Relaxed point defects in Cu2In2TeS3 (C2)

Each is one defect in a periodic cell, named by the atoms that it adds and removes. Nearby atoms may have rearranged, and its site needn't be the most stable one. Unless it was free, the lattice is the bulk crystal's, which may come from another functional.

Cu in place of one S atom (Cu13In12S17Te6, charge -1), loosely relaxed in r2SCAN:
48
Lattice="-3.8781 8.573 -5.0951 3.8781 8.573 5.0951 5.021 0 -10.1847" pbc="T T T"
Cu 2.272 8.728 -12.852
S 2.59 12.799 -11.609
S 2.688 6.941 -11.484
In 0.965 10.723 -11.279
Te 4.8 4.083 -10.025
Te 4.924 16.079 -9.896
In 2.958 14.092 -9.53
In 3.006 8.371 -9.42
S 1.179 9.912 -8.747
Cu 5.749 5.641 -8.178
Cu -0.611 8.586 -8.15
Cu 5.731 11.482 -8.146
Cu 3.781 0.346 -7.685
S 3.767 6.799 -7.667
S 3.758 12.62 -7.668
Cu 1.792 11.469 -7.185
Cu 1.78 5.656 -7.149
S 6.329 9.918 -6.585
S -0.005 7.027 -6.515
S -0.033 12.744 -6.5
In 4.507 8.372 -5.905
In 4.558 14.091 -5.805
Te 2.587 16.07 -5.429
Te 2.715 4.086 -5.307
Te 2.536 10.136 -5.083
In 0.573 14.241 -4.555
In 0.564 2.635 -4.471
In 0.613 8.296 -4.428
In 6.548 10.728 -4.054
S 4.837 6.951 -3.838
S -1.166 9.948 -3.703
S 4.941 12.813 -3.717
Cu 3.162 5.503 -3.162
Cu 3.127 11.583 -3.001
S 1.252 1.111 -2.573
S 1.255 6.708 -2.576
S 1.257 12.833 -2.571
Cu 5.287 8.734 -2.456
Cu -0.606 11.578 -2.125
Cu -0.648 5.507 -1.984
S 3.676 9.939 -1.439
In 1.931 2.635 -0.672
In 1.889 8.292 -0.717
In 1.918 14.242 -0.582
Te -0.033 10.128 -0.047
S 2.499 7.034 1.381
S 2.536 12.752 1.358
Cu 3.107 8.602 3.006

Cu in place of one S atom (Cu13In12S17Te6, charge -3), loosely relaxed in r2SCAN:
48
Lattice="-3.8781 8.573 -5.0951 3.8781 8.573 5.0951 5.021 0 -10.1847" pbc="T T T"
Cu 1.794 8.602 -13.069
S 2.65 7.187 -11.515
In 1.013 10.969 -11.017
Te 5.081 10.191 -10.051
Te 4.977 15.847 -10.096
Te 5.069 4.392 -9.82
In 2.987 8.448 -9.429
In 2.907 2.64 -9.329
S 0.991 9.748 -8.733
S 3.377 12.7 -8.258
Cu -0.764 8.395 -8.082
Cu 5.544 11.753 -7.886
Cu 5.851 6.194 -7.775
S 3.568 0.958 -7.659
S 3.728 6.973 -7.557
Cu 6.265 3.912 -7.372
Cu 1.726 11.446 -7.375
Cu 1.861 5.654 -7.003
S -0.041 12.739 -6.456
S 0.034 6.969 -6.434
S 6.356 10.001 -6.447
In 4.875 13.617 -6.082
In 4.501 8.454 -5.671
In 6.613 5.409 -5.258
Te 2.723 15.578 -5.157
Te 2.481 10.274 -5.127
Te 2.736 4.247 -5.044
In 0.559 2.682 -4.446
In 0.557 8.366 -4.424
In 0.578 14.094 -4.422
S 4.977 6.998 -3.756
S -1.384 9.852 -3.697
S -1.32 4.201 -3.555
S 4.983 12.726 -3.454
Cu 3.237 5.704 -2.985
Cu 3.19 11.432 -2.877
S 1.246 1.153 -2.549
S 1.304 6.863 -2.535
S 1.223 12.624 -2.479
Cu -0.439 11.157 -2.172
Cu -0.649 5.796 -1.99
Cu 5.569 8.338 -2.022
S 3.891 9.843 -1.378
In 1.962 2.645 -0.681
In 1.991 8.383 -0.674
In 1.974 14.1 -0.545
S 2.624 7.147 1.402
Cu 3.145 8.649 3.109

Cu in place of one Te atom (Cu13In12S18Te5, charge +1), loosely relaxed in r2SCAN:
48
Lattice="-3.8781 8.573 -5.0951 3.8781 8.573 5.0951 5.021 0 -10.1847" pbc="T T T"
Cu 1.879 8.545 -13.15
S 2.508 12.716 -11.627
S 2.523 6.956 -11.543
In 3.335 2.825 -9.61
In 3.02 8.364 -9.498
In 3.028 14.024 -9.5
S 1.117 9.866 -8.789
Cu 5.757 5.796 -7.994
Cu -0.686 8.576 -8.044
Cu 5.729 11.423 -8.045
S 3.784 1.163 -7.716
S 3.754 6.786 -7.685
S 3.711 12.521 -7.619
Cu 1.731 5.658 -7.222
Cu 1.728 11.395 -7.156
S -0.006 7.001 -6.5
S 6.442 9.91 -6.475
S -0.087 12.687 -6.467
In 4.494 2.594 -5.803
In 4.575 8.33 -5.789
In 4.473 14.015 -5.755
Te 2.514 4.376 -5.095
Te 2.513 10.031 -5.092
Te 2.515 15.852 -5.099
In 0.531 2.593 -4.39
In 0.449 8.33 -4.406
In 0.551 14.015 -4.44
S 5.028 7 -3.694
S -1.42 9.906 -3.721
S 5.113 12.686 -3.728
Cu 3.279 5.668 -2.965
Cu 3.299 11.396 -3.031
S 1.314 12.523 -2.575
S 1.237 1.157 -2.478
S 1.267 6.789 -2.506
Cu -0.736 5.798 -2.197
Cu 5.708 8.576 -2.152
Cu -0.702 11.43 -2.161
S 3.907 9.864 -1.403
In 2.003 8.365 -0.692
In 1.995 14.024 -0.692
In 1.698 2.817 -0.589
Cu 0.013 4.719 -0.008
Te 0 10.127 -0.01
Te 0.001 15.784 -0.002
S 2.498 6.952 1.35
S 2.518 12.717 1.434
Cu 3.138 8.537 2.958

Cu in place of one Te atom (Cu13In12S18Te5, charge -1), loosely relaxed in r2SCAN:
48
Lattice="-3.8781 8.573 -5.0951 3.8781 8.573 5.0951 5.021 0 -10.1847" pbc="T T T"
Cu 1.799 8.633 -13.247
S 2.372 7.004 -11.705
S 2.493 12.797 -11.555
Te 4.966 10.082 -10.14
Cu 4.843 4.822 -9.772
In 3.151 2.925 -9.647
In 2.98 8.248 -9.602
In 2.995 14.081 -9.41
S 1.161 9.855 -8.791
S 3.644 6.137 -8.398
Cu -0.686 8.666 -7.973
Cu 5.726 11.443 -8.022
S 3.74 1.266 -7.725
Cu 5.784 6.118 -7.743
S 3.722 12.542 -7.594
Cu 1.616 5.549 -7.311
Cu 1.77 11.333 -7.103
S -0.017 7 -6.497
S 6.489 9.982 -6.459
S -0.013 12.696 -6.415
In 4.809 8.006 -6.027
In 4.499 2.634 -5.787
In 4.408 14.05 -5.723
Te 2.645 9.817 -5.173
Te 2.518 4.448 -5.103
Te 2.49 15.916 -5.018
In 0.534 2.649 -4.351
In 0.459 8.384 -4.4
In 0.531 14.063 -4.412
S -1.434 9.934 -3.732
S 4.807 12.578 -3.749
S 5.044 7.033 -3.569
Cu 3.085 11.236 -3.03
Cu 3.283 5.697 -2.89
S 1.206 12.508 -2.558
S 1.228 6.804 -2.46
S 1.327 1.371 -2.372
Cu -0.805 5.874 -2.227
Cu 5.712 8.658 -2.089
Cu -0.796 11.408 -2.1
S 3.853 9.878 -1.334
In 1.973 14.031 -0.716
In 1.972 8.345 -0.623
In 1.596 3.13 -0.424
Te -0.018 15.806 -0.043
S 2.49 12.751 1.418
S 2.57 7.094 1.483
Cu 3.275 8.751 2.998

Cu in place of one Te atom (Cu13In12S18Te5, charge -3), loosely relaxed in r2SCAN:
48
Lattice="-3.8781 8.573 -5.0951 3.8781 8.573 5.0951 5.021 0 -10.1847" pbc="T T T"
Cu 1.745 8.647 -13.271
S 2.33 7.024 -11.739
S 2.489 12.756 -11.558
Te 4.983 10.095 -10.186
In 3.177 2.993 -9.85
Cu 4.748 4.918 -9.815
In 2.958 8.296 -9.649
In 2.914 14.104 -9.413
S 1.144 9.868 -8.824
S 3.6 6.29 -8.399
Cu 5.708 11.508 -8.091
Cu -0.72 8.728 -7.902
S 3.704 1.281 -7.78
Cu 5.799 6.055 -7.746
S 3.746 12.575 -7.605
Cu 1.632 5.548 -7.334
Cu 1.86 11.267 -7.11
S 6.454 9.985 -6.589
S -0.005 6.994 -6.512
S 0.116 12.636 -6.443
In 4.959 7.865 -5.97
In 4.472 2.612 -5.848
In 4.408 14.052 -5.691
Te 2.684 9.711 -5.182
Te 2.513 4.445 -5.117
Te 2.516 15.928 -4.948
In 0.528 14.06 -4.46
In 0.462 8.323 -4.369
In 0.549 2.633 -4.298
S 4.785 12.561 -3.758
S -1.421 9.881 -3.715
S 4.989 6.975 -3.378
Cu 3.077 11.191 -3.049
Cu 3.214 5.634 -2.826
S 1.215 12.503 -2.585
S 1.192 6.734 -2.387
S 1.336 1.457 -2.273
Cu -0.863 5.823 -2.161
Cu -0.798 11.412 -2.133
Cu 5.736 8.655 -2.04
S 3.856 9.882 -1.308
In 1.974 14.039 -0.744
In 1.996 8.318 -0.609
In 1.687 3.321 -0.215
Te -0.04 15.791 -0.07
S 2.503 12.771 1.389
S 2.591 7.095 1.493
Cu 3.292 8.794 2.949

Cu in place of one Te atom (Cu13In12S18Te5, charge -2, atomic moments summing to 0.7 μB), loosely relaxed in r2SCAN:
48
Lattice="-3.8781 8.573 -5.0951 3.8781 8.573 5.0951 5.021 0 -10.1847" pbc="T T T"
Cu 1.782 8.623 -13.263
S 2.354 7.013 -11.714
S 2.485 12.788 -11.551
Te 4.973 10.096 -10.163
Cu 4.808 4.851 -9.822
In 3.16 2.953 -9.718
In 2.976 8.279 -9.622
In 2.969 14.088 -9.401
S 1.162 9.871 -8.807
S 3.627 6.203 -8.436
Cu 5.729 11.454 -8.046
Cu -0.688 8.694 -7.943
S 3.728 1.248 -7.734
Cu 5.781 6.083 -7.747
S 3.745 12.55 -7.594
Cu 1.65 5.562 -7.319
Cu 1.808 11.314 -7.103
S -0.003 7.001 -6.494
S 6.465 9.968 -6.5
S 0.057 12.689 -6.427
In 4.856 7.936 -6.005
In 4.482 2.625 -5.819
In 4.411 14.048 -5.7
Te 2.653 9.781 -5.179
Te 2.516 4.448 -5.107
Te 2.503 15.928 -4.985
In 0.462 8.372 -4.382
In 0.534 14.067 -4.424
In 0.55 2.646 -4.33
S -1.433 9.92 -3.731
S 4.781 12.583 -3.734
S 5.028 7.005 -3.487
Cu 3.076 11.213 -3.037
Cu 3.247 5.677 -2.87
S 1.202 12.504 -2.566
S 1.203 6.778 -2.434
S 1.332 1.396 -2.338
Cu -0.835 5.837 -2.186
Cu 5.709 8.657 -2.063
Cu -0.809 11.416 -2.118
S 3.844 9.882 -1.316
In 1.981 14.033 -0.729
In 1.976 8.327 -0.611
In 1.636 3.216 -0.375
Te -0.026 15.802 -0.062
S 2.498 12.753 1.403
S 2.577 7.091 1.489
Cu 3.274 8.767 2.98

Cu in place of one In atom (Cu13In11S18Te6, charge -2), loosely relaxed in r2SCAN:
48
Lattice="-3.8781 8.573 -5.0951 3.8781 8.573 5.0951 5.021 0 -10.1847" pbc="T T T"
Cu 1.807 8.624 -13.115
S 2.52 7.038 -11.57
S 2.385 12.644 -11.571
Te 5.006 4.379 -10.188
Te 5.013 10.106 -10.192
Te 5.004 15.82 -10.15
In 2.971 13.979 -9.597
In 2.918 8.423 -9.46
In 3.055 2.567 -9.376
S 1.08 9.966 -8.922
Cu -0.599 8.612 -8.098
Cu 5.744 11.426 -8.068
Cu 5.738 5.67 -8.037
S 3.758 6.864 -7.655
S 3.753 12.565 -7.65
S 3.806 1.234 -7.481
Cu 1.764 11.393 -7.272
Cu 1.797 5.665 -7.128
S 0.002 7.03 -6.5
S 6.389 9.897 -6.455
S -0.012 12.724 -6.501
Cu 4.608 2.561 -5.791
In 4.518 8.325 -5.779
In 4.523 14.051 -5.793
Te 2.69 4.258 -5.17
Te 2.506 10.108 -5.109
Te 2.501 15.818 -5.101
In 0.624 2.708 -4.45
In 0.517 8.334 -4.406
In 0.507 14.043 -4.416
S 5.033 7.02 -3.692
S -1.37 9.875 -3.69
S 5.03 12.746 -3.692
Cu 3.226 5.642 -3.076
Cu 3.239 11.43 -2.978
S 1.249 1.136 -2.567
S 1.284 6.836 -2.552
S 1.246 12.563 -2.535
Cu -0.718 5.715 -2.121
Cu 5.734 8.608 -2.148
Cu -0.786 11.486 -2.097
S 3.892 9.874 -1.395
In 1.983 2.612 -0.69
In 2.004 8.352 -0.678
In 1.99 14.076 -0.678
S 2.507 7.014 1.407
S 2.521 12.732 1.388
Cu 3.153 8.57 2.996

Cu in place of one In atom (Cu13In11S18Te6, charge -1, atomic moments summing to 0.9 μB), loosely relaxed in r2SCAN:
48
Lattice="-3.8781 8.573 -5.0951 3.8781 8.573 5.0951 5.021 0 -10.1847" pbc="T T T"
Cu 1.798 8.617 -13.104
S 2.516 7.032 -11.572
S 2.375 12.666 -11.564
Te 5 4.385 -10.182
Te 5.001 15.831 -10.146
In 2.982 13.992 -9.57
In 2.928 8.421 -9.473
In 3.042 2.579 -9.392
S 1.082 9.977 -8.935
Cu -0.579 8.617 -8.091
Cu 5.755 11.43 -8.081
Cu 5.744 5.682 -8.037
S 3.762 6.878 -7.657
S 3.759 12.552 -7.649
S 3.796 1.243 -7.478
Cu 1.751 11.395 -7.276
Cu 1.813 5.669 -7.13
S 0.012 7.013 -6.503
S 6.388 9.901 -6.459
S -0.011 12.724 -6.493
Cu 4.61 2.582 -5.815
In 4.512 8.34 -5.774
In 4.514 14.043 -5.791
Te 2.711 4.266 -5.179
Te 2.498 10.121 -5.107
Te 2.514 15.817 -5.09
In 0.63 2.665 -4.45
In 0.509 8.339 -4.41
In 0.514 14.051 -4.414
S 5.034 7.026 -3.686
S -1.385 9.88 -3.687
S 5.018 12.742 -3.687
Cu 3.228 5.645 -3.073
Cu 3.227 11.425 -2.969
S 1.257 1.124 -2.556
S 1.28 6.812 -2.574
S 1.23 12.564 -2.529
Cu -0.724 5.713 -2.12
Cu 5.738 8.608 -2.137
Cu -0.801 11.469 -2.089
S 3.889 9.862 -1.401
In 1.974 2.62 -0.69
In 2.001 8.331 -0.692
In 1.991 14.068 -0.669
Te -0.002 10.098 -0.013
S 2.507 7.016 1.403
S 2.553 12.719 1.385
Cu 3.147 8.571 2.992

In in place of one S atom (Cu12In13S17Te6, charge +1), loosely relaxed in r2SCAN:
48
Lattice="-3.8781 8.573 -5.0951 3.8781 8.573 5.0951 5.021 0 -10.1847" pbc="T T T"
Cu 2.333 8.361 -13.185
S 2.598 12.8 -11.611
S 2.606 6.939 -11.49
In 0.914 11.039 -10.845
Te 4.901 4.246 -10.108
Te 4.971 15.968 -10.128
In 3.02 14.068 -9.516
In 3.031 8.36 -9.428
S 1.223 9.888 -8.609
Cu 5.708 11.487 -8.217
Cu 5.765 5.686 -8.139
Cu -0.613 8.623 -8.063
In 3.757 0.683 -7.663
S 3.774 6.793 -7.668
S 3.763 12.59 -7.663
Cu 1.774 5.707 -7.196
Cu 1.813 11.498 -7.101
S 6.3 9.882 -6.711
S 0.005 7.026 -6.517
S -0.03 12.747 -6.504
In 4.491 8.358 -5.896
In 4.5 14.071 -5.81
Te 2.614 4.239 -5.234
Te 2.55 15.962 -5.2
Te 2.55 10.125 -5.052
In 6.612 11.046 -4.483
In 0.501 14.127 -4.484
In 0.547 2.635 -4.435
In 0.597 8.308 -4.432
S 4.903 6.924 -3.839
S -1.249 9.918 -3.726
S 4.933 12.811 -3.715
Cu 3.166 5.591 -3.09
Cu 3.178 11.511 -2.977
S 1.253 1.128 -2.57
S 1.252 6.758 -2.575
S 1.259 12.697 -2.573
Cu -0.656 11.512 -2.155
Cu -0.678 5.613 -2.063
Cu 5.19 8.345 -2.147
S 3.757 9.908 -1.413
In 1.949 2.638 -0.704
In 1.907 8.301 -0.711
In 2 14.128 -0.655
Te -0.042 10.118 -0.085
S 2.5 7.028 1.376
S 2.526 12.749 1.367
Cu 3.118 8.624 2.916

In in place of one S atom (Cu12In13S17Te6, charge +3), relaxed in r2SCAN:
48
Lattice="-3.8781 8.573 -5.0951 3.8781 8.573 5.0951 5.021 0 -10.1847" pbc="T T T"
Cu 1.809 8.447 -13.19
S 2.506 6.963 -11.576
Te 4.971 10.152 -10.192
Te 4.953 15.782 -10.233
Te 5.042 4.344 -10.102
In 2.978 2.563 -9.471
In 2.954 8.361 -9.539
In 2.93 14.088 -9.408
S 1.085 9.845 -8.722
Cu 5.629 6.235 -8.466
Cu -0.675 8.518 -8.041
Cu 5.726 11.437 -8.035
S 3.733 1.02 -7.651
S 3.688 6.881 -7.628
S 3.753 12.544 -7.636
Cu 1.747 5.644 -7.21
Cu 1.786 11.423 -7.22
In 6.507 4.13 -7.077
S -0.018 6.953 -6.515
S 6.388 9.88 -6.499
S -0.008 12.715 -6.524
In 4.49 8.381 -5.771
In 4.489 14.016 -5.761
In 4.392 2.484 -5.724
Te 2.513 4.393 -5.097
Te 2.473 10.109 -5.098
Te 2.525 15.826 -5.09
In 0.567 8.241 -4.455
In 0.545 14.053 -4.491
In 0.503 2.61 -4.414
S -1.416 9.729 -3.767
S 4.94 7.058 -3.665
S 5.002 12.688 -3.686
Cu 3.204 5.697 -2.981
Cu 3.22 11.411 -2.986
S 1.259 1.121 -2.557
S 1.273 12.597 -2.579
S 1.238 6.8 -2.528
Cu -0.35 11.094 -2.367
Cu -0.735 5.709 -2.106
Cu 5.619 8.562 -2.087
S 3.86 9.885 -1.414
In 2.032 2.59 -0.719
In 1.96 8.384 -0.749
In 1.984 14.035 -0.622
S 2.596 7.112 1.362
S 2.513 12.71 1.448
Cu 3.187 8.614 3.002

In in place of one S atom (Cu12In13S17Te6, charge -1), loosely relaxed in r2SCAN:
48
Lattice="-3.8781 8.573 -5.0951 3.8781 8.573 5.0951 5.021 0 -10.1847" pbc="T T T"
Cu 1.775 8.564 -13.154
In 2.837 12.707 -12.218
S 2.471 7.058 -11.547
In 0.894 11.089 -10.959
Te 4.968 4.353 -10.227
Te 4.895 10.225 -10.222
Te 4.941 15.788 -10.134
In 2.766 13.895 -9.609
In 3.009 2.54 -9.46
In 2.909 8.396 -9.454
S 1.027 9.821 -8.679
Cu 5.624 6.162 -8.521
Cu -0.728 8.491 -8.014
Cu 5.697 11.439 -8.039
S 3.608 1.005 -7.66
S 3.721 6.88 -7.617
S 3.758 12.589 -7.581
Cu 1.783 11.428 -7.212
Cu 1.798 5.631 -7.116
S -0.023 6.905 -6.505
S 6.341 9.869 -6.489
S -0.029 12.723 -6.488
In 4.481 14.052 -5.761
In 4.505 8.323 -5.703
Te 2.609 4.29 -5.084
Te 2.489 10.084 -5.095
Te 2.462 15.791 -5.061
In 0.553 8.222 -4.487
In 0.548 2.667 -4.395
In 0.437 14.04 -4.398
S -1.353 9.728 -3.774
S 5.1 12.745 -3.697
S 4.888 7.031 -3.622
Cu 3.135 5.679 -2.977
Cu 3.415 11.369 -3.03
S 1.495 12.584 -2.629
S 1.206 1.12 -2.527
S 1.194 6.834 -2.517
Cu -0.168 11.105 -2.476
Cu -0.808 5.733 -2.12
Cu 5.569 8.498 -2.061
S 3.866 9.908 -1.369
In 1.908 8.491 -0.786
In 2.001 2.59 -0.692
In 1.9 14.055 -0.625
S 2.532 7.208 1.287
S 2.485 12.711 1.424
Cu 3.121 8.568 3.057

In in place of one S atom (Cu12In13S17Te6, charge -3), loosely relaxed in r2SCAN:
48
Lattice="-3.8781 8.573 -5.0951 3.8781 8.573 5.0951 5.021 0 -10.1847" pbc="T T T"
Cu 1.834 8.564 -13.181
S 2.476 7.062 -11.532
In 0.995 11.126 -10.994
Te 4.83 10.36 -10.298
Te 4.937 15.73 -10.124
In 2.915 8.486 -9.5
In 2.689 13.786 -9.538
In 3.114 2.531 -9.441
S 1.351 4.173 -8.772
S 0.969 9.784 -8.719
Cu 5.505 6.402 -8.479
Cu 5.744 11.432 -8.052
Cu -0.771 8.421 -8.048
S 3.648 0.964 -7.63
S 3.596 7.015 -7.595
S 3.848 12.588 -7.5
Cu 1.836 11.409 -7.326
In 6.608 4.389 -7.222
Cu 1.778 5.662 -7.078
S 0.043 12.697 -6.643
S 6.362 9.887 -6.459
S -0.012 6.951 -6.441
In 4.506 8.377 -5.666
In 4.45 14.086 -5.663
Te 2.636 4.305 -5.107
Te 2.514 10.175 -5.06
Te 2.273 15.55 -4.915
In 0.572 8.306 -4.459
In 0.578 2.661 -4.415
In 0.067 13.677 -4.132
S -1.336 9.815 -3.789
S -1.314 4.136 -3.554
S 4.897 7.061 -3.607
Cu 3.118 5.722 -2.993
Cu 3.632 11.316 -2.974
Cu -0.227 11.379 -2.561
S 1.212 1.123 -2.519
S 1.207 6.916 -2.493
S 1.791 12.456 -2.377
Cu -0.755 5.774 -2.032
Cu 5.703 8.338 -1.929
S 3.996 9.803 -1.333
In 2.096 2.653 -0.776
In 1.88 8.622 -0.756
In 1.964 14.025 -0.534
Te 0.037 4.391 0.017
S 2.409 7.38 1.285
Cu 3.145 8.581 3.079

In in place of one S atom (Cu12In13S17Te6, charge +2, atomic moments summing to 0.7 μB), loosely relaxed in r2SCAN:
48
Lattice="-3.8781 8.573 -5.0951 3.8781 8.573 5.0951 5.021 0 -10.1847" pbc="T T T"
Cu 1.798 8.5 -13.142
In 2.595 12.607 -12.064
S 2.512 6.986 -11.562
Te 4.967 10.162 -10.175
Te 5.031 4.327 -10.103
In 2.977 14.125 -9.563
In 2.963 2.563 -9.478
In 2.951 8.368 -9.51
S 1.069 9.834 -8.727
Cu 5.655 6.137 -8.44
Cu -0.685 8.51 -8.017
Cu 5.692 11.477 -8.018
S 3.629 0.956 -7.703
S 3.721 12.6 -7.681
S 3.716 6.881 -7.63
Cu 1.777 5.641 -7.196
Cu 1.786 11.424 -7.23
S 0.014 6.951 -6.498
S 6.373 9.889 -6.512
S -0.008 12.719 -6.517
In 4.431 2.392 -5.818
In 4.493 8.371 -5.757
In 4.481 14.028 -5.799
Te 2.562 4.339 -5.121
Te 2.481 10.125 -5.099
Te 2.517 15.83 -5.077
In 0.524 14.064 -4.477
In 0.523 2.633 -4.424
In 0.564 8.258 -4.444
S 4.934 7.015 -3.69
S -1.403 9.759 -3.734
S 5.007 12.718 -3.704
Cu 3.19 5.673 -3.006
Cu 3.231 11.432 -2.987
S 1.258 1.143 -2.559
S 1.291 12.627 -2.565
S 1.245 6.803 -2.528
Cu -0.299 11.1 -2.358
Cu -0.734 5.707 -2.094
Cu 5.545 8.499 -2.087
S 3.843 9.891 -1.412
In 2.034 2.594 -0.707
In 1.954 8.386 -0.736
In 1.991 14.063 -0.605
Te 0.001 15.853 -0.02
S 2.582 7.117 1.37
S 2.513 12.709 1.452
Cu 3.177 8.622 3.005

In in place of one S atom (Cu12In13S17Te6, charge -2, atomic moments summing to 0.6 μB), loosely relaxed in r2SCAN:
48
Lattice="-3.8781 8.573 -5.0951 3.8781 8.573 5.0951 5.021 0 -10.1847" pbc="T T T"
Cu 1.853 8.577 -13.146
S 2.467 7.052 -11.514
Te 4.863 10.326 -10.281
Te 5.03 4.364 -10.154
Te 5.002 15.793 -10.128
In 2.798 13.925 -9.584
In 2.913 8.477 -9.486
In 3.078 2.519 -9.442
S 1.327 4.177 -8.782
S 0.988 9.838 -8.726
Cu 5.524 6.325 -8.5
Cu 5.724 11.454 -8.059
Cu -0.744 8.468 -8.048
S 3.63 0.938 -7.643
S 3.63 6.984 -7.604
S 3.794 12.608 -7.563
Cu 1.802 11.435 -7.268
In 6.644 4.289 -7.154
Cu 1.784 5.654 -7.085
S 0.002 6.96 -6.465
S 6.355 9.899 -6.476
S 0.005 12.723 -6.537
In 4.781 2.53 -5.933
In 4.513 8.363 -5.682
In 4.436 14.072 -5.694
Te 2.626 4.311 -5.087
Te 2.516 10.148 -5.073
Te 2.299 15.6 -4.928
In 0.579 8.286 -4.458
In 0.565 2.675 -4.394
In 0.14 13.736 -4.11
S -1.314 9.808 -3.771
S 4.9 7.043 -3.616
Cu 3.125 5.705 -2.968
Cu 3.617 11.295 -3.003
S 1.207 1.128 -2.52
S 1.204 6.894 -2.49
Cu -0.188 11.354 -2.547
S 1.774 12.487 -2.447
Cu -0.765 5.761 -2.029
Cu 5.649 8.364 -1.945
S 3.96 9.835 -1.321
In 2.053 2.622 -0.741
In 1.894 8.573 -0.75
In 1.973 14.048 -0.566
S 2.44 7.306 1.304
S 2.544 12.731 1.51
Cu 3.13 8.585 3.072

In in place of one Te atom (Cu12In13S18Te5, charge +1), loosely relaxed in r2SCAN:
48
Lattice="-3.8781 8.573 -5.0951 3.8781 8.573 5.0951 5.021 0 -10.1847" pbc="T T T"
Cu 1.853 8.551 -13.165
S 2.485 6.988 -11.57
S 2.488 12.724 -11.632
In 2.957 2.819 -9.547
In 3.018 8.369 -9.52
In 3.031 14.022 -9.495
S 1.126 9.858 -8.811
Cu 5.781 11.392 -8.053
Cu -0.681 8.585 -8.025
Cu 5.789 5.888 -7.925
S 3.767 1.171 -7.734
S 3.729 6.773 -7.712
S 3.819 12.535 -7.643
Cu 1.74 5.653 -7.222
Cu 1.896 11.341 -7.244
S -0.008 6.994 -6.493
S 6.412 9.855 -6.484
S 0.196 12.717 -6.538
In 4.474 2.593 -5.818
In 4.55 8.3 -5.798
In 4.427 14.04 -5.747
Te 2.516 4.387 -5.097
Te 2.512 10.017 -5.095
Te 2.52 15.9 -5.102
In 0.594 14.039 -4.451
In 0.55 2.591 -4.375
In 0.472 8.301 -4.397
S 5.031 6.993 -3.703
S -1.386 9.859 -3.705
S 4.825 12.719 -3.658
Cu 3.274 5.658 -2.966
Cu 3.129 11.34 -2.948
S 1.208 12.539 -2.552
S 1.256 1.171 -2.46
S 1.292 6.774 -2.481
Cu -0.768 5.888 -2.269
Cu 5.704 8.582 -2.172
Cu -0.75 11.401 -2.139
S 3.897 9.856 -1.383
In 2.004 8.369 -0.672
In 1.992 14.023 -0.699
In 2.068 2.816 -0.647
In 0.004 4.61 -0.007
Te 0.003 10.127 -0.005
Te 0.003 15.795 -0.001
S 2.536 6.988 1.377
S 2.535 12.725 1.436
Cu 3.172 8.547 2.977

In in place of one Te atom (Cu12In13S18Te5, charge +3), loosely relaxed in r2SCAN:
48
Lattice="-3.8781 8.573 -5.0951 3.8781 8.573 5.0951 5.021 0 -10.1847" pbc="T T T"
Cu 1.865 8.562 -13.143
S 2.494 12.74 -11.621
S 2.498 6.989 -11.533
In 4.999 4.73 -10.17
Te 5.003 10.151 -10.17
Te 5 15.822 -10.176
In 2.994 2.688 -9.486
In 2.991 8.411 -9.486
In 3.014 14.053 -9.485
S 1.086 9.895 -8.773
Cu -0.706 8.587 -8.033
Cu 5.723 11.433 -8.033
Cu 5.752 5.89 -7.889
S 3.758 1.128 -7.654
S 3.702 6.81 -7.677
S 3.741 12.554 -7.618
Cu 1.698 5.697 -7.213
Cu 1.792 11.42 -7.203
S -0.045 7.022 -6.493
S 6.377 9.898 -6.477
S 0.028 12.733 -6.513
In 4.461 2.636 -5.776
In 4.503 8.325 -5.763
In 4.434 14.046 -5.739
Te 2.477 4.423 -5.089
Te 2.482 10.075 -5.095
Te 2.484 15.882 -5.075
In 0.513 2.631 -4.394
In 0.46 8.325 -4.406
In 0.539 14.046 -4.429
S 5.004 7.016 -3.678
S -1.409 9.899 -3.684
S 4.938 12.725 -3.657
Cu 3.255 5.693 -2.962
Cu 3.181 11.398 -2.98
S 1.245 12.552 -2.556
S 1.194 1.126 -2.509
S 1.268 6.819 -2.487
Cu -0.774 5.885 -2.269
Cu 5.671 8.567 -2.125
Cu -0.73 11.425 -2.125
S 3.887 9.89 -1.395
In 1.978 2.685 -0.684
In 1.977 8.418 -0.681
In 1.957 14.05 -0.684
S 2.473 6.987 1.358
S 2.494 12.745 1.45
Cu 3.091 8.552 2.979

In in place of one Te atom (Cu12In13S18Te5, charge -1), loosely relaxed in r2SCAN:
48
Lattice="-3.8781 8.573 -5.0951 3.8781 8.573 5.0951 5.021 0 -10.1847" pbc="T T T"
Cu 1.758 8.585 -13.173
S 2.383 7.04 -11.592
S 2.458 12.741 -11.622
In 4.991 5.026 -10.182
Te 4.999 10.088 -10.175
Te 4.992 15.795 -10.187
In 3.247 2.83 -9.684
In 3.006 8.307 -9.5
In 2.994 14.036 -9.487
S 1.14 9.868 -8.805
Cu -0.667 8.586 -8.053
Cu 5.759 11.398 -8.048
Cu 5.807 5.968 -7.852
S 3.696 1.163 -7.692
S 3.698 6.834 -7.584
S 3.786 12.55 -7.644
Cu 1.711 5.639 -7.195
Cu 1.807 11.417 -7.234
S -0.027 7.001 -6.496
S 6.367 9.806 -6.513
S 0.041 12.684 -6.498
In 4.452 2.575 -5.822
In 4.502 8.364 -5.734
In 4.442 14.001 -5.702
Te 2.486 4.362 -5.075
Te 2.48 10.107 -5.08
Te 2.491 15.833 -5.078
In 0.531 14.005 -4.463
In 0.462 8.365 -4.433
In 0.515 2.573 -4.346
S 5.006 7.008 -3.669
S -1.409 9.801 -3.657
S 4.926 12.686 -3.66
Cu 3.282 5.642 -2.962
Cu 3.159 11.42 -2.929
S 1.28 6.833 -2.589
S 1.276 1.162 -2.478
S 1.176 12.547 -2.523
Cu -0.838 5.986 -2.328
Cu 5.649 8.582 -2.101
Cu -0.795 11.385 -2.114
S 3.837 9.863 -1.365
In 1.967 8.307 -0.673
In 1.974 14.038 -0.685
In 1.718 2.835 -0.487
S 2.584 7.041 1.421
S 2.513 12.749 1.454
Cu 3.198 8.598 2.995
